Relaxed structures from a DFT study of Fe on Mo's site in free-standing monolayer 2H-MoSe2

They can include metastable forms and reference structures, such as a clean host or a free molecule. Learned potentials proposed many of the starting structures, and made any amorphous part.

A slab (FeMo35Se72, charge -1, net moment 3 μB), relaxed in HSE06:
108
Lattice="19.6876 0 0 -9.8438 17.05 0 0 0 19" pbc="T T F"
Se 3.296 1.902 7.85
Se 9.844 1.892 7.85
Se 16.393 1.902 7.849
Se -1.637 4.748 7.835
Se 1.637 4.748 7.835
Se -3.28 7.582 7.85
Se 3.279 7.581 7.85
Se 13.127 7.579 7.85
Se -4.918 10.419 7.85
Se -1.639 10.42 7.849
Se 1.639 10.42 7.849
Se 4.918 10.418 7.849
Se 9.844 13.245 7.849
Se -6.55 13.258 7.836
Se 0 13.259 7.849
Se 6.55 13.258 7.834
Se -4.913 16.093 7.835
Se -1.638 16.099 7.85
Se 1.638 16.099 7.849
Se 4.913 16.093 7.834
Se 0 1.852 7.931
Se 6.568 1.891 7.853
Se 13.121 1.891 7.852
Se 4.921 4.742 7.853
Se 8.203 4.736 7.852
Se 11.485 4.736 7.852
Se 14.766 4.742 7.852
Se 0 7.581 7.853
Se 6.56 7.578 7.85
Se 9.844 7.579 7.852
Se 8.197 10.417 7.853
Se 11.49 10.417 7.853
Se -3.278 13.259 7.853
Se 3.278 13.259 7.853
Se -8.239 16.124 7.93
Se 8.24 16.123 7.93
Fe 0.001 0.001 9.5
Mo 3.345 0.017 9.501
Mo 16.343 0.017 9.5
Mo 4.932 2.847 9.501
Mo 8.207 2.839 9.5
Mo 11.481 2.839 9.5
Mo 14.756 2.847 9.5
Mo 1.688 2.888 9.5
Mo 18.001 2.888 9.5
Mo -3.273 5.692 9.5
Mo 0 5.685 9.5
Mo 3.273 5.691 9.5
Mo 6.562 5.687 9.5
Mo 9.844 5.683 9.5
Mo 13.125 5.687 9.5
Mo -4.92 8.526 9.5
Mo -1.641 8.53 9.5
Mo 1.641 8.53 9.5
Mo 4.919 8.526 9.5
Mo 8.199 8.523 9.5
Mo 11.488 8.523 9.5
Mo -6.551 11.37 9.5
Mo -3.277 11.363 9.5
Mo 0 11.366 9.5
Mo 3.277 11.363 9.5
Mo 6.55 11.369 9.5
Mo 9.843 11.356 9.5
Mo 8.187 14.144 9.5
Mo 11.501 14.145 9.5
Mo -4.92 14.207 9.501
Mo -1.636 14.206 9.5
Mo 1.636 14.206 9.5
Mo 4.92 14.207 9.499
Mo -3.278 17.038 9.5
Mo 0 17.047 9.5
Mo 3.278 17.038 9.499
Se 0 1.852 11.07
Se 6.568 1.891 11.148
Se 9.844 1.892 11.15
Se 13.12 1.891 11.147
Se 4.921 4.742 11.148
Se 8.203 4.736 11.148
Se 11.485 4.736 11.148
Se 14.766 4.742 11.147
Se 0 7.582 11.147
Se 9.844 7.578 11.148
Se 8.197 10.417 11.147
Se 11.49 10.417 11.147
Se -3.278 13.259 11.147
Se 3.278 13.259 11.147
Se -8.24 16.125 11.07
Se 1.638 16.099 11.15
Se 8.241 16.124 11.068
Se 3.296 1.902 11.151
Se 16.393 1.902 11.151
Se -1.637 4.748 11.165
Se 1.637 4.748 11.165
Se -3.28 7.582 11.15
Se 3.279 7.581 11.151
Se 6.56 7.579 11.15
Se 13.127 7.579 11.15
Se -4.918 10.419 11.151
Se -1.639 10.42 11.151
Se 1.639 10.42 11.151
Se 4.918 10.419 11.15
Se 9.844 13.245 11.151
Se -6.55 13.258 11.165
Se 0 13.259 11.151
Se 6.55 13.258 11.165
Se -4.913 16.093 11.166
Se -1.638 16.099 11.151
Se 4.913 16.093 11.165

A slab (FeMo35Se72, charge -1, net moment 3 μB), relaxed in HSE06:
108
Lattice="19.6876 0 0 -9.8438 17.05 0 0 0 19" pbc="T T F"
Se 3.311 1.924 7.843
Se -1.624 4.768 7.839
Se 1.658 4.775 7.839
Se 3.283 7.593 7.847
Se -1.648 10.429 7.849
Se 1.631 10.426 7.849
Se 4.91 10.412 7.846
Se 6.538 13.228 7.84
Se 9.834 13.228 7.844
Se -6.577 13.277 7.839
Se -0.011 13.264 7.849
Se 3.266 13.251 7.849
Se -4.938 16.111 7.838
Se 4.9 16.075 7.839
Se 0.043 1.941 7.869
Se 6.578 1.896 7.854
Se 9.858 1.892 7.851
Se 13.148 1.885 7.852
Se 16.459 1.865 7.874
Se 8.216 4.735 7.852
Se 11.502 4.729 7.853
Se 14.787 4.723 7.852
Se 4.934 4.753 7.852
Se -3.278 7.586 7.852
Se 0.002 7.596 7.85
Se 6.567 7.578 7.851
Se 9.853 7.571 7.851
Se 13.136 7.57 7.851
Se -4.926 10.427 7.851
Se 8.197 10.405 7.851
Se 11.492 10.41 7.853
Se -3.296 13.271 7.856
Se 8.173 16.042 7.862
Se -1.647 16.105 7.851
Se 1.634 16.098 7.851
Se -8.298 16.164 7.934
Mo 9.842 -0.002 9.501
Fe 19.629 0.037 9.499
Mo 3.322 0.052 9.499
Mo 8.221 2.841 9.5
Mo 11.504 2.832 9.501
Mo 14.792 2.828 9.5
Mo -1.594 2.904 9.5
Mo 1.718 2.909 9.5
Mo 4.945 2.859 9.5
Mo -3.269 5.691 9.501
Mo 0.009 5.707 9.501
Mo 3.29 5.713 9.5
Mo 6.576 5.688 9.5
Mo 9.858 5.678 9.5
Mo 13.145 5.675 9.501
Mo -4.92 8.53 9.5
Mo -1.64 8.539 9.501
Mo 1.642 8.538 9.501
Mo 4.92 8.527 9.5
Mo 8.208 8.516 9.5
Mo 11.496 8.514 9.5
Mo 6.542 11.346 9.5
Mo 9.842 11.345 9.499
Mo -6.56 11.379 9.5
Mo -3.288 11.372 9.5
Mo -0.009 11.373 9.501
Mo 3.271 11.361 9.5
Mo 8.182 14.114 9.499
Mo -4.944 14.223 9.5
Mo -1.647 14.214 9.5
Mo 1.629 14.203 9.5
Mo 4.903 14.19 9.5
Mo 11.46 14.156 9.499
Mo -3.288 17.045 9.5
Mo 3.279 17.038 9.5
Mo 6.53 16.98 9.5
Se 0.044 1.941 11.13
Se 6.577 1.896 11.147
Se 13.148 1.885 11.149
Se 16.459 1.864 11.126
Se 8.216 4.735 11.149
Se 11.502 4.729 11.148
Se 14.787 4.723 11.149
Se 4.935 4.752 11.149
Se -3.279 7.586 11.149
Se 6.567 7.578 11.15
Se 9.853 7.572 11.149
Se -4.927 10.427 11.15
Se 8.197 10.405 11.148
Se 11.492 10.411 11.146
Se -3.297 13.272 11.144
Se 8.173 16.042 11.137
Se 1.634 16.098 11.15
Se -8.299 16.164 11.065
Se 3.311 1.923 11.156
Se 9.858 1.892 11.15
Se -1.624 4.768 11.162
Se 1.659 4.774 11.162
Se 0.002 7.596 11.151
Se 3.283 7.593 11.155
Se 13.136 7.57 11.15
Se -1.648 10.429 11.152
Se 1.632 10.426 11.152
Se 4.91 10.412 11.154
Se 6.538 13.228 11.16
Se 9.834 13.228 11.155
Se -6.578 13.277 11.16
Se -0.011 13.264 11.152
Se 3.266 13.251 11.151
Se -4.939 16.111 11.161
Se -1.648 16.105 11.15
Se 4.9 16.075 11.16

A slab (FeMo35Se72, charge -1, net moment 5 μB), relaxed in HSE06:
108
Lattice="19.6876 0 0 -9.8438 17.05 0 0 0 19" pbc="T T F"
Se 3.313 1.905 7.848
Se 9.851 1.895 7.849
Se -1.628 4.78 7.808
Se 1.647 4.754 7.834
Se 3.283 7.584 7.847
Se 13.13 7.579 7.849
Se -4.921 10.423 7.849
Se -1.643 10.421 7.847
Se 1.633 10.418 7.848
Se 4.912 10.414 7.846
Se 3.263 13.247 7.85
Se 6.541 13.245 7.846
Se -6.556 13.266 7.846
Se -0.007 13.256 7.847
Se -4.901 16.1 7.839
Se -1.638 16.1 7.848
Se 1.625 16.095 7.85
Se 4.863 16.069 7.818
Se 0.016 1.853 7.934
Se 6.579 1.898 7.851
Se 13.13 1.889 7.85
Se 16.432 1.868 7.887
Se 4.93 4.748 7.854
Se 8.212 4.741 7.851
Se 11.494 4.737 7.854
Se 14.777 4.732 7.853
Se -3.282 7.585 7.852
Se 0.004 7.586 7.853
Se 6.567 7.584 7.851
Se 9.849 7.582 7.851
Se 8.2 10.424 7.853
Se 11.488 10.424 7.853
Se -3.279 13.26 7.85
Se 9.842 13.266 7.851
Se -8.172 16.113 7.85
Se 8.159 16.09 7.884
Mo 3.347 0.018 9.5
Mo 9.839 -0.001 9.5
Mo 8.217 2.845 9.5
Mo 11.491 2.837 9.5
Mo 14.763 2.84 9.5
Mo 1.709 2.897 9.5
Mo 4.945 2.852 9.5
Mo -1.639 2.966 9.5
Mo -3.265 5.689 9.5
Mo 0.001 5.69 9.5
Mo 3.28 5.699 9.5
Mo 6.571 5.692 9.5
Mo 9.852 5.687 9.5
Mo 13.137 5.687 9.5
Mo -4.922 8.53 9.5
Mo -1.64 8.532 9.5
Mo 1.644 8.531 9.5
Mo 4.92 8.527 9.5
Mo 8.207 8.528 9.5
Mo 11.491 8.527 9.5
Mo -6.555 11.372 9.5
Mo -3.28 11.365 9.5
Mo -0.006 11.365 9.5
Mo 3.27 11.356 9.5
Mo 6.542 11.356 9.5
Mo 9.845 11.369 9.5
Mo -4.914 14.211 9.5
Mo -1.639 14.206 9.5
Mo 1.626 14.199 9.5
Mo 4.892 14.199 9.5
Mo 8.179 14.155 9.5
Mo 11.494 14.185 9.5
Fe -9.661 17.013 9.5
Mo -3.268 17.046 9.5
Mo 3.262 17.036 9.5
Mo 6.45 16.97 9.5
Se 0.016 1.853 11.066
Se 6.579 1.898 11.148
Se 13.13 1.889 11.15
Se 16.432 1.868 11.113
Se 4.93 4.748 11.146
Se 8.212 4.741 11.148
Se 11.494 4.737 11.146
Se 14.777 4.732 11.147
Se -3.282 7.585 11.148
Se 0.004 7.586 11.147
Se 6.567 7.584 11.149
Se 9.849 7.582 11.149
Se 8.2 10.424 11.147
Se 11.488 10.424 11.148
Se -3.279 13.26 11.149
Se 9.843 13.266 11.15
Se -8.171 16.113 11.149
Se 8.159 16.09 11.116
Se 3.313 1.905 11.151
Se 9.851 1.895 11.15
Se -1.628 4.78 11.192
Se 1.647 4.753 11.166
Se 3.283 7.584 11.152
Se 13.13 7.579 11.15
Se -4.921 10.423 11.151
Se -1.643 10.421 11.152
Se 1.633 10.418 11.152
Se 4.912 10.414 11.154
Se 3.263 13.246 11.15
Se 6.541 13.245 11.154
Se -6.556 13.266 11.154
Se -0.007 13.256 11.153
Se -4.901 16.1 11.16
Se -1.638 16.1 11.152
Se 1.625 16.095 11.15
Se 4.863 16.069 11.182

A slab (FeMo35Se72, charge -1, net moment 3 μB), relaxed in HSE06:
108
Lattice="19.6876 0 0 -9.8438 17.05 0 0 0 19" pbc="T T F"
Se 3.31 1.909 7.843
Se 1.656 4.748 7.846
Se -1.631 4.758 7.84
Se -3.276 7.581 7.85
Se 3.284 7.583 7.846
Se -4.915 10.419 7.85
Se -1.639 10.419 7.848
Se 1.636 10.416 7.848
Se 4.912 10.409 7.848
Se 3.261 13.247 7.847
Se 6.521 13.23 7.838
Se -6.537 13.255 7.839
Se -0.004 13.256 7.848
Se -4.903 16.107 7.846
Se -1.634 16.1 7.846
Se 1.629 16.096 7.848
Se 4.876 16.079 7.838
Se 8.119 16.052 7.841
Se 0.019 1.913 7.864
Se 6.579 1.896 7.852
Se 9.853 1.895 7.851
Se 13.135 1.891 7.851
Se 16.436 1.877 7.87
Se 4.934 4.747 7.852
Se 8.214 4.74 7.851
Se 11.494 4.736 7.852
Se 14.777 4.731 7.851
Se 0.005 7.582 7.85
Se 6.569 7.583 7.851
Se 9.851 7.582 7.852
Se 13.131 7.579 7.851
Se 8.207 10.426 7.851
Se 11.488 10.428 7.851
Se -3.273 13.261 7.85
Se 9.845 13.291 7.87
Se -8.176 16.106 7.863
Mo 3.34 0.039 9.5
Mo 8.218 2.845 9.5
Mo 11.495 2.84 9.5
Mo 14.775 2.838 9.5
Mo -1.612 2.896 9.5
Mo 1.705 2.871 9.5
Mo 4.943 2.852 9.5
Mo -3.274 5.689 9.5
Mo 0.006 5.693 9.5
Mo 3.289 5.702 9.5
Mo 6.575 5.691 9.5
Mo 9.854 5.687 9.5
Mo 13.135 5.684 9.5
Mo -4.917 8.526 9.5
Mo -1.636 8.529 9.5
Mo 1.645 8.528 9.5
Mo 4.921 8.524 9.5
Mo 8.208 8.531 9.5
Mo 11.492 8.53 9.5
Mo -6.552 11.367 9.5
Mo -3.274 11.365 9.5
Mo -0.002 11.364 9.5
Mo 3.271 11.358 9.5
Mo 6.547 11.351 9.5
Mo 9.847 11.373 9.5
Mo -8.14 14.202 9.5
Mo -4.91 14.205 9.5
Mo -1.635 14.207 9.5
Mo 1.63 14.201 9.5
Mo 4.892 14.189 9.5
Mo 8.126 14.168 9.5
Mo -3.26 17.044 9.5
Mo 0 17.047 9.5
Mo 3.263 17.041 9.5
Mo 6.491 17.002 9.5
Fe 9.786 17.013 9.5
Se 0.019 1.913 11.136
Se 6.58 1.896 11.148
Se 9.853 1.895 11.149
Se 13.134 1.891 11.149
Se 16.436 1.878 11.13
Se 4.934 4.747 11.148
Se 8.214 4.74 11.149
Se 11.494 4.736 11.148
Se 14.777 4.731 11.149
Se -3.276 7.581 11.15
Se 0.005 7.582 11.149
Se 6.569 7.583 11.149
Se 9.851 7.582 11.148
Se 13.131 7.579 11.149
Se -4.915 10.419 11.15
Se 8.207 10.426 11.149
Se 11.488 10.428 11.149
Se -3.273 13.261 11.149
Se 9.845 13.291 11.13
Se -8.175 16.106 11.137
Se 3.31 1.909 11.157
Se 1.656 4.748 11.154
Se -1.631 4.758 11.16
Se 3.284 7.583 11.154
Se -1.639 10.419 11.152
Se 1.636 10.416 11.152
Se 4.912 10.409 11.152
Se 3.261 13.247 11.153
Se 6.521 13.23 11.162
Se -6.537 13.255 11.16
Se -0.004 13.256 11.152
Se -4.903 16.107 11.154
Se -1.634 16.1 11.154
Se 1.629 16.096 11.152
Se 4.876 16.079 11.162
Se 8.119 16.052 11.159

A slab (FeMo35Se72, charge -2, net moment 4 μB), relaxed in r2SCAN+rVV10:
108
Lattice="19.822 0 0 -9.911 17.1663 0 0 0 19" pbc="T T F"
Se 3.317 1.915 7.847
Se 6.614 1.904 7.847
Se 9.916 1.904 7.845
Se 13.219 1.9 7.846
Se 16.526 1.894 7.849
Se -1.642 4.777 7.83
Se 1.652 4.786 7.828
Se 4.957 4.776 7.847
Se 8.262 4.769 7.846
Se 11.57 4.768 7.846
Se 14.877 4.766 7.847
Se -3.3 7.632 7.843
Se 0 7.634 7.845
Se 3.301 7.634 7.842
Se 6.607 7.634 7.845
Se 9.914 7.635 7.846
Se 13.22 7.631 7.844
Se -4.951 10.492 7.842
Se -1.652 10.49 7.841
Se 1.645 10.489 7.841
Se 4.944 10.487 7.84
Se 8.255 10.496 7.846
Se 11.567 10.499 7.847
Se -3.3 13.348 7.845
Se -0.004 13.346 7.84
Se 3.291 13.343 7.842
Se 6.585 13.339 7.833
Se -6.595 13.355 7.83
Se 9.904 13.362 7.847
Se -4.941 16.203 7.827
Se -1.649 16.207 7.842
Se 1.644 16.203 7.84
Se 4.934 16.198 7.832
Se 0.016 1.876 7.901
Se -8.281 16.242 7.903
Se 8.24 16.2 7.869
Mo 3.376 0.009 9.5
Fe 0.096 0.054 9.5
Mo -1.675 2.904 9.5
Mo 1.697 2.919 9.5
Mo 4.968 2.868 9.5
Mo 8.267 2.859 9.5
Mo 11.567 2.857 9.5
Mo 14.871 2.857 9.499
Mo -3.289 5.729 9.5
Mo 0.004 5.729 9.5
Mo 3.297 5.735 9.5
Mo 6.61 5.728 9.5
Mo 9.916 5.724 9.5
Mo 13.222 5.724 9.5
Mo -4.95 8.586 9.5
Mo -1.652 8.589 9.5
Mo 1.65 8.588 9.5
Mo 4.95 8.585 9.5
Mo 8.259 8.587 9.5
Mo 11.569 8.587 9.5
Mo -3.299 11.441 9.5
Mo -0.004 11.442 9.5
Mo 3.292 11.437 9.499
Mo 6.584 11.438 9.499
Mo 9.91 11.448 9.499
Mo -6.593 11.453 9.5
Mo -8.236 14.261 9.499
Mo -4.948 14.305 9.5
Mo -1.648 14.301 9.5
Mo 1.641 14.297 9.499
Mo 4.937 14.294 9.499
Mo 8.223 14.257 9.498
Mo 3.288 17.149 9.499
Mo -3.296 17.152 9.5
Mo -0.001 17.16 9.5
Mo 6.548 17.155 9.499
Se 0.015 1.876 11.099
Se 16.526 1.893 11.15
Se -8.281 16.242 11.097
Se 8.242 16.201 11.126
Se 3.317 1.915 11.153
Se 6.615 1.904 11.153
Se 9.916 1.904 11.155
Se 13.219 1.899 11.153
Se -1.643 4.777 11.17
Se 1.652 4.786 11.173
Se 4.957 4.775 11.154
Se 8.263 4.77 11.154
Se 11.57 4.767 11.153
Se 14.877 4.766 11.152
Se -3.3 7.632 11.157
Se -0.001 7.634 11.155
Se 3.301 7.635 11.158
Se 6.607 7.635 11.155
Se 9.915 7.635 11.154
Se 13.22 7.631 11.155
Se -4.952 10.492 11.157
Se -1.652 10.49 11.159
Se 1.645 10.49 11.159
Se 4.945 10.488 11.159
Se 8.255 10.497 11.153
Se 11.567 10.499 11.152
Se -3.3 13.348 11.155
Se -0.004 13.346 11.159
Se 3.291 13.344 11.156
Se 6.585 13.34 11.164
Se -6.596 13.355 11.17
Se 9.903 13.362 11.151
Se -4.941 16.203 11.173
Se -1.648 16.207 11.158
Se 1.645 16.203 11.159
Se 4.935 16.198 11.165

A slab (FeMo35Se72, charge -2, net moment 4 μB), relaxed in r2SCAN+rVV10:
108
Lattice="19.822 0 0 -9.911 17.1663 0 0 0 19" pbc="T T F"
Se 3.309 1.914 7.845
Se 6.611 1.904 7.847
Se 9.918 1.903 7.845
Se 13.233 1.899 7.845
Se 0.022 1.963 7.849
Se -1.643 4.803 7.834
Se 1.663 4.803 7.834
Se 4.956 4.775 7.846
Se 8.263 4.766 7.846
Se 11.573 4.762 7.847
Se 14.883 4.757 7.846
Se -3.301 7.639 7.843
Se 0.002 7.648 7.842
Se 3.302 7.643 7.839
Se 6.607 7.63 7.845
Se 9.915 7.627 7.846
Se 13.222 7.625 7.845
Se -4.954 10.495 7.842
Se -1.655 10.497 7.841
Se 1.644 10.495 7.841
Se 4.943 10.485 7.839
Se 8.254 10.486 7.846
Se 11.567 10.489 7.847
Se 3.289 13.341 7.842
Se 6.583 13.325 7.833
Se 9.909 13.343 7.842
Se -6.611 13.356 7.839
Se -3.309 13.354 7.846
Se -0.007 13.351 7.841
Se -4.96 16.213 7.838
Se -1.654 16.209 7.842
Se 1.645 16.206 7.843
Se 4.93 16.188 7.833
Se 8.221 16.165 7.845
Se 16.567 1.879 7.868
Se -8.292 16.232 7.872
Mo 3.337 0.019 9.5
Fe 19.736 0.052 9.499
Mo 14.887 2.849 9.5
Mo -1.61 2.928 9.5
Mo 1.701 2.925 9.501
Mo 4.962 2.867 9.5
Mo 8.267 2.858 9.5
Mo 11.575 2.852 9.5
Mo -3.297 5.737 9.5
Mo 0.006 5.75 9.5
Mo 6.611 5.724 9.5
Mo 9.918 5.718 9.5
Mo 13.228 5.716 9.5
Mo 3.305 5.751 9.5
Mo -4.952 8.588 9.5
Mo -1.651 8.596 9.5
Mo 1.652 8.596 9.5
Mo 4.95 8.587 9.5
Mo 8.259 8.579 9.5
Mo 11.57 8.578 9.5
Mo -6.595 11.446 9.5
Mo -3.303 11.445 9.5
Mo -0.006 11.448 9.5
Mo 3.293 11.438 9.5
Mo 6.583 11.429 9.5
Mo 9.909 11.435 9.5
Mo 8.231 14.231 9.498
Mo -4.959 14.308 9.5
Mo -1.652 14.304 9.5
Mo 1.642 14.298 9.5
Mo 4.935 14.287 9.499
Mo 11.561 14.267 9.5
Mo 6.57 17.096 9.5
Mo -3.299 17.155 9.5
Mo -0.002 17.161 9.5
Mo 3.294 17.154 9.5
Se 16.567 1.879 11.132
Se -8.293 16.233 11.128
Se 8.224 16.168 11.149
Se 3.309 1.914 11.156
Se 6.611 1.904 11.154
Se 9.918 1.903 11.155
Se 13.233 1.899 11.154
Se 0.023 1.967 11.156
Se -1.643 4.803 11.167
Se 1.663 4.803 11.167
Se 4.956 4.775 11.154
Se 8.263 4.766 11.154
Se 11.573 4.762 11.153
Se 14.883 4.757 11.155
Se -3.301 7.639 11.157
Se 0.002 7.648 11.159
Se 3.302 7.644 11.161
Se 6.607 7.63 11.155
Se 9.915 7.627 11.154
Se 13.222 7.625 11.155
Se -4.954 10.495 11.159
Se -1.655 10.498 11.159
Se 1.644 10.495 11.159
Se 4.943 10.485 11.161
Se 8.254 10.486 11.154
Se 11.567 10.489 11.153
Se 3.289 13.341 11.158
Se 6.584 13.326 11.166
Se 9.908 13.343 11.157
Se -6.611 13.356 11.161
Se -3.308 13.354 11.155
Se -0.007 13.351 11.159
Se -4.96 16.213 11.163
Se -1.654 16.209 11.159
Se 1.645 16.206 11.157
Se 4.929 16.187 11.166

A slab (FeMo35Se72, charge -2, net moment 6 μB), relaxed in r2SCAN+rVV10:
108
Lattice="19.822 0 0 -9.911 17.1663 0 0 0 19" pbc="T T F"
Se 3.302 1.903 7.846
Se 6.609 1.904 7.845
Se 9.915 1.903 7.844
Se 13.226 1.899 7.845
Se -1.647 4.828 7.811
Se 1.656 4.792 7.836
Se 4.952 4.77 7.847
Se 8.261 4.766 7.845
Se 11.57 4.764 7.847
Se 14.879 4.762 7.845
Se -3.303 7.644 7.843
Se 0.004 7.648 7.843
Se 3.303 7.639 7.839
Se 6.606 7.629 7.845
Se 9.913 7.629 7.845
Se 13.219 7.627 7.844
Se -4.949 10.491 7.84
Se -1.65 10.495 7.839
Se 1.647 10.493 7.84
Se 4.947 10.486 7.839
Se 8.256 10.492 7.847
Se 11.567 10.49 7.846
Se -6.594 13.34 7.84
Se -3.297 13.347 7.842
Se -0.003 13.347 7.84
Se 3.29 13.338 7.843
Se 6.59 13.337 7.837
Se 9.914 13.353 7.846
Se -8.205 16.18 7.814
Se -4.939 16.206 7.84
Se -1.649 16.206 7.84
Se 1.64 16.204 7.843
Se 4.907 16.179 7.811
Se -0.003 1.933 7.878
Se 16.561 1.883 7.881
Se 8.236 16.203 7.878
Mo 3.349 -0.001 9.5
Mo 1.688 2.911 9.5
Mo 4.958 2.86 9.5
Mo 8.264 2.858 9.5
Mo 11.569 2.852 9.5
Mo 14.873 2.857 9.5
Mo -1.634 2.993 9.5
Mo -3.296 5.743 9.5
Mo -0.002 5.748 9.5
Mo 3.301 5.746 9.5
Mo 6.608 5.722 9.5
Mo 9.915 5.719 9.5
Mo 13.225 5.72 9.5
Mo -4.953 8.589 9.5
Mo -1.649 8.597 9.5
Mo 1.655 8.595 9.5
Mo 4.951 8.586 9.5
Mo 8.259 8.582 9.5
Mo 11.568 8.58 9.5
Mo -6.591 11.436 9.5
Mo -3.297 11.442 9.5
Mo -0.002 11.445 9.5
Mo 3.295 11.436 9.5
Mo 6.586 11.434 9.5
Mo 9.913 11.442 9.5
Mo 8.236 14.25 9.5
Mo -8.237 14.265 9.5
Mo -4.941 14.297 9.5
Mo -1.647 14.3 9.5
Mo 1.641 14.296 9.5
Mo 4.932 14.294 9.5
Fe -9.769 17.086 9.498
Mo 3.289 17.149 9.5
Mo 6.504 17.085 9.5
Mo -3.289 17.156 9.5
Mo -0.004 17.161 9.5
Se -0.003 1.934 11.122
Se 16.561 1.883 11.119
Se 8.238 16.203 11.12
Se 3.302 1.903 11.153
Se 6.609 1.904 11.154
Se 9.915 1.903 11.155
Se 13.226 1.899 11.155
Se -1.647 4.829 11.189
Se 1.656 4.791 11.163
Se 4.952 4.77 11.152
Se 8.261 4.766 11.154
Se 11.57 4.764 11.152
Se 14.879 4.762 11.154
Se -3.303 7.644 11.157
Se 0.004 7.648 11.157
Se 3.303 7.639 11.161
Se 6.607 7.629 11.154
Se 9.913 7.628 11.154
Se 13.22 7.627 11.155
Se -4.948 10.491 11.159
Se -1.65 10.495 11.16
Se 1.647 10.493 11.159
Se 4.947 10.486 11.16
Se 8.255 10.492 11.153
Se 11.567 10.49 11.154
Se -6.593 13.34 11.16
Se -3.297 13.347 11.158
Se -0.003 13.347 11.16
Se 3.29 13.338 11.157
Se 6.59 13.337 11.163
Se 9.914 13.353 11.155
Se -8.205 16.182 11.185
Se -4.939 16.206 11.16
Se -1.649 16.206 11.159
Se 1.64 16.204 11.157
Se 4.907 16.179 11.188

A slab (FeMo35Se72, charge -2, net moment 4 μB), relaxed in HSE06:
108
Lattice="19.6876 0 0 -9.8438 17.05 0 0 0 19" pbc="T T F"
Se -1.63 4.743 7.837
Se 1.644 4.757 7.833
Se -3.278 7.58 7.85
Se 3.279 7.585 7.849
Se -1.641 10.419 7.848
Se 1.634 10.419 7.848
Se 4.91 10.416 7.847
Se 6.539 13.247 7.841
Se -6.551 13.266 7.837
Se -0.004 13.256 7.848
Se 3.268 13.253 7.85
Se -4.903 16.095 7.833
Se -1.636 16.097 7.849
Se 1.632 16.094 7.848
Se 4.898 16.089 7.841
Se 0.024 1.872 7.905
Se 3.302 1.907 7.855
Se 6.574 1.892 7.854
Se 9.85 1.892 7.852
Se 13.128 1.887 7.853
Se 16.41 1.884 7.857
Se 4.926 4.747 7.854
Se 8.208 4.739 7.853
Se 11.492 4.736 7.853
Se 14.775 4.736 7.854
Se 0 7.582 7.852
Se 6.564 7.584 7.852
Se 9.848 7.583 7.853
Se 13.13 7.58 7.851
Se -4.918 10.421 7.85
Se 8.198 10.424 7.853
Se 11.489 10.427 7.854
Se -3.278 13.259 7.853
Se 9.836 13.268 7.857
Se -8.213 16.135 7.906
Se 8.168 16.081 7.867
Fe 0.045 0.026 9.5
Mo 3.364 0.016 9.5
Mo 8.213 2.841 9.5
Mo 11.488 2.84 9.5
Mo 14.767 2.84 9.5
Mo 1.696 2.906 9.5
Mo 4.941 2.852 9.5
Mo 18.02 2.883 9.5
Mo -3.267 5.691 9.5
Mo 0.005 5.689 9.5
Mo 3.277 5.7 9.5
Mo 6.568 5.692 9.5
Mo 9.85 5.687 9.5
Mo 13.132 5.687 9.5
Mo -4.917 8.528 9.5
Mo -1.641 8.531 9.5
Mo 1.64 8.531 9.5
Mo 4.917 8.528 9.5
Mo 8.204 8.528 9.5
Mo 11.491 8.529 9.5
Mo -6.548 11.375 9.5
Mo -3.277 11.363 9.5
Mo -0.004 11.364 9.5
Mo 3.269 11.36 9.5
Mo 6.539 11.359 9.5
Mo 9.843 11.368 9.5
Mo -4.915 14.21 9.5
Mo -1.636 14.204 9.5
Mo 1.629 14.201 9.5
Mo 4.902 14.197 9.5
Mo 8.165 14.153 9.5
Mo 11.506 14.163 9.5
Mo -3.27 17.037 9.5
Mo 0 17.044 9.5
Mo 3.263 17.033 9.5
Mo 6.497 17.044 9.5
Se 0.023 1.872 11.095
Se 3.302 1.907 11.145
Se 6.574 1.892 11.146
Se 9.85 1.892 11.148
Se 13.128 1.887 11.146
Se 16.41 1.883 11.143
Se 4.926 4.747 11.146
Se 8.208 4.739 11.147
Se 11.492 4.736 11.147
Se 14.776 4.736 11.145
Se -3.278 7.58 11.15
Se 0 7.582 11.147
Se 6.564 7.584 11.148
Se 9.848 7.583 11.147
Se 13.13 7.58 11.148
Se -4.918 10.421 11.15
Se 8.198 10.425 11.146
Se 11.489 10.427 11.145
Se -3.278 13.259 11.147
Se 3.268 13.253 11.15
Se 9.836 13.268 11.143
Se -8.214 16.135 11.093
Se 8.168 16.081 11.133
Se -1.631 4.743 11.162
Se 1.644 4.757 11.167
Se 3.279 7.585 11.151
Se -1.641 10.419 11.152
Se 1.634 10.419 11.152
Se 4.91 10.417 11.152
Se 6.539 13.247 11.158
Se -6.552 13.266 11.163
Se -0.004 13.256 11.152
Se -4.903 16.095 11.167
Se -1.636 16.097 11.151
Se 1.633 16.094 11.152
Se 4.898 16.089 11.158
